Relaxed structures: P6/mmm TaB2(10-11) on F-43m InP(110)

4 cells of TaB2(10-11) on 2 of InP(110), with [1-210] along [001]; the film is strained by −2.1% and −4.5% in the plane and +1.5% along its normal. The learned potential PET-MAD placed the film on the substrate, for up to three pairs of terminations. DFT then relaxed up to 6 Å on each side of the interface, with the rest of the substrate held and the rest of the film rigid, and the same atoms of each slab alone.

The interface (48 B, 22 In, 22 P and 24 Ta atoms), relaxed in r2SCAN+rVV10:
116
Lattice="0 5.886 0 -8.3241 0 0 0 0 48" pbc="T T F"
P -6.245 4.235 6.905
P -2.083 4.235 6.905
In -4.165 5.468 7.566
In -0.003 5.468 7.566
In -6.24 2.93 9.126
In -2.079 2.93 9.126
P -8.322 1.466 9.226
P -4.16 1.466 9.226
P -6.242 4.383 11.26
P -2.08 4.383 11.26
In -8.322 5.865 11.32
In -4.16 5.865 11.32
P -4.162 1.472 13.366
P 0 1.472 13.366
In -6.243 2.943 13.366
In -2.081 2.943 13.366
In -4.162 0 15.447
In 0 0 15.447
P -6.243 4.415 15.447
P -2.081 4.415 15.447
P -4.162 1.472 17.528
P 0 1.472 17.528
In -6.243 2.943 17.528
In -2.081 2.943 17.528
In -4.162 0 19.609
In 0 0 19.609
P -6.243 4.415 19.609
P -2.081 4.415 19.609
P -4.162 1.472 21.69
P 0 1.472 21.69
In -6.243 2.943 21.69
In -2.081 2.943 21.69
In -0.026 5.861 23.736
In -4.155 0.038 23.775
P -6.234 4.441 23.753
P -2.103 4.407 23.797
P -8.253 1.542 25.722
P -4.084 1.401 25.917
In -2.062 2.911 25.872
In -6.051 3.002 25.861
In -4.83 5.372 27.547
In -0.119 0.16 27.888
P -2.318 4.24 28.215
P -6.651 2.79 28.431
B -5.35 2.744 29.825
B -1.23 4.195 29.889
B -5.413 5.669 29.921
B -1.282 1.25 29.966
Ta -7.25 1.247 30.359
Ta -3.061 2.746 30.363
Ta -7.246 4.203 30.372
Ta -3.054 5.667 30.356
B -4.843 1.262 30.481
B -0.719 2.724 30.552
B -4.86 4.207 30.567
B -0.728 5.657 30.633
B -3.793 1.263 32.038
B -7.945 2.733 32.032
B -3.776 4.2 32.035
B -7.958 5.67 32.075
Ta -1.425 1.257 32.419
Ta -5.569 2.731 32.394
Ta -5.581 5.674 32.408
Ta -1.417 4.204 32.462
B -7.392 1.263 32.761
B -3.228 2.73 32.757
B -7.395 4.2 32.776
B -3.234 5.678 32.753
B -6.265 4.198 34.144
B -6.269 1.264 34.151
B -2.111 2.728 34.159
B -2.115 5.674 34.162
Ta -3.921 1.258 34.545
Ta -8.086 2.725 34.529
Ta -3.916 4.204 34.508
Ta -8.08 5.675 34.55
B -1.569 1.259 34.882
B -5.731 2.73 34.882
B -1.569 4.202 34.882
B -5.731 5.673 34.882
B -0.472 1.259 36.282
B -4.634 2.73 36.282
B -0.472 4.202 36.282
B -4.634 5.673 36.282
Ta -6.447 1.258 36.637
Ta -2.285 2.73 36.637
Ta -6.447 4.201 36.637
Ta -2.285 5.673 36.637
B -4.097 1.259 36.989
B -8.259 2.731 36.989
B -4.097 4.202 36.989
B -8.259 5.674 36.989
B -2.974 1.259 38.381
B -7.136 2.73 38.381
B -2.974 4.202 38.381
B -7.136 5.673 38.381
Ta -0.62 1.258 38.738
Ta -4.782 2.729 38.738
Ta -0.62 4.201 38.738
Ta -4.782 5.673 38.738
B -6.564 1.26 39.067
B -2.402 2.731 39.067
B -6.564 4.202 39.067
B -2.402 5.674 39.067
Ta -3.116 1.259 40.728
Ta -7.279 2.731 40.728
Ta -3.116 4.202 40.728
Ta -7.279 5.674 40.728
B -5.484 1.26 40.763
B -1.322 2.731 40.763
B -5.484 4.203 40.763
B -1.322 5.675 40.763
B -0.692 1.259 41.169
B -4.854 2.731 41.169
B -0.692 4.202 41.169
B -4.854 5.674 41.169

The strained slab of P6/mmm TaB2(10-11) alone (48 B and 24 Ta atoms), relaxed in r2SCAN+rVV10:
72
Lattice="0 5.886 0 -8.3241 0 0 0 0 25.6" pbc="T T F"
B -1.441 1.279 7.181
B -5.603 2.751 7.183
B -1.442 4.222 7.181
B -5.603 5.693 7.183
B -4.959 1.279 7.38
B -0.797 2.75 7.374
B -4.959 4.222 7.396
B -0.797 5.693 7.374
Ta -7.348 1.279 7.626
Ta -3.185 2.75 7.626
Ta -7.348 4.222 7.627
Ta -3.185 5.694 7.626
B -3.846 1.279 9.31
B -8.008 2.75 9.311
B -3.847 4.222 9.309
B -8.008 5.693 9.311
Ta -1.457 1.279 9.636
Ta -5.619 2.75 9.637
Ta -1.457 4.222 9.636
Ta -5.619 5.693 9.637
B -7.427 1.279 9.978
B -3.265 2.75 9.978
B -7.427 4.222 9.978
B -3.265 5.693 9.978
B -6.287 1.279 11.369
B -2.125 2.75 11.368
B -6.287 4.222 11.369
B -2.125 5.693 11.368
Ta -3.934 1.278 11.755
Ta -8.096 2.75 11.755
Ta -3.934 4.222 11.756
Ta -8.096 5.693 11.755
B -1.585 1.279 12.105
B -5.747 2.75 12.105
B -1.585 4.222 12.105
B -5.747 5.693 12.105
B -0.489 1.278 13.506
B -4.651 2.75 13.506
B -0.489 4.221 13.506
B -4.651 5.693 13.506
Ta -6.464 1.278 13.861
Ta -2.302 2.75 13.861
Ta -6.464 4.221 13.861
Ta -2.302 5.693 13.861
B -4.113 1.279 14.212
B -8.275 2.75 14.212
B -4.113 4.222 14.212
B -8.275 5.693 14.212
B -2.99 1.279 15.604
B -7.152 2.75 15.604
B -2.99 4.222 15.604
B -7.152 5.693 15.604
Ta -0.637 1.278 15.961
Ta -4.799 2.749 15.961
Ta -0.637 4.221 15.961
Ta -4.799 5.692 15.961
B -6.58 1.279 16.29
B -2.418 2.751 16.29
B -6.58 4.222 16.29
B -2.418 5.694 16.29
B -5.501 1.28 17.987
Ta -3.133 1.279 17.952
Ta -7.295 2.75 17.952
B -1.339 2.751 17.987
B -5.501 4.223 17.987
Ta -3.133 4.222 17.952
Ta -7.295 5.693 17.952
B -1.339 5.694 17.987
B -0.708 1.279 18.393
B -4.871 2.75 18.393
B -0.708 4.222 18.393
B -4.871 5.693 18.393
